Relaxed structures from a DFT study of gaseous SiF3(OiPr); name: trifluoro(isopropoxy)silane

They can include metastable forms and fragments. An ion may have rearranged or come apart. Learned potentials proposed many of the starting structures.

The neutral form of SiF3(OiPr) (3 C, 3 F, 7 H, 1 O and 1 Si atoms, singlet), relaxed in ωB97X-D3(BJ):
15
pbc="F F F"
Si 1.061 -1.851 -0.713
F 0.86 -2.75 -1.989
F 0.879 -2.769 0.562
F 2.557 -1.34 -0.682
C -0.826 0.185 1.351
C 0.01 0.504 0.12
C -0.522 1.685 -0.675
O 0.02 -0.641 -0.762
H -0.419 -0.682 1.893
H -1.862 -0.043 1.056
H -0.838 1.046 2.036
H 1.051 0.713 0.424
H -1.551 1.484 -1.008
H -0.525 2.593 -0.053
H 0.103 1.869 -1.561

The cation of SiF3(OiPr) (3 C, 3 F, 7 H, 1 O and 1 Si atoms, charge +1, doublet), relaxed in ωB97X-D3(BJ):
15
pbc="F F F"
Si 0.981 -1.808 -0.581
F -0.352 -1.922 -1.388
F 0.909 -2.582 0.766
F 2.229 -2.159 -1.426
C -0.784 0.075 1.278
C 0.296 0.651 0.414
C -0.447 1.554 -0.911
O 1.144 -0.165 -0.206
H -0.299 -0.432 2.132
H -1.401 -0.666 0.744
H -1.433 0.869 1.67
H 0.843 1.539 0.793
H -1.048 0.785 -1.413
H -1.023 2.314 -0.369
H 0.385 1.946 -1.505

The anion of SiF3(OiPr) (3 C, 3 F, 7 H, 1 O and 1 Si atoms, charge -1, doublet), relaxed in ωB97X-D3(BJ):
15
pbc="F F F"
Si 1.296 -1.304 -1.491
F 0.603 -2.76 -1.979
F 2.316 -1.991 -0.392
F 2.105 0.201 -1.438
C -0.959 -0.17 1.489
C -0.071 0.234 0.311
C -0.562 1.522 -0.351
O -0.068 -0.828 -0.617
H -0.577 -1.095 1.949
H -1.987 -0.363 1.137
H -0.991 0.622 2.257
H 0.952 0.412 0.691
H -1.58 1.374 -0.751
H -0.584 2.359 0.369
H 0.106 1.787 -1.183
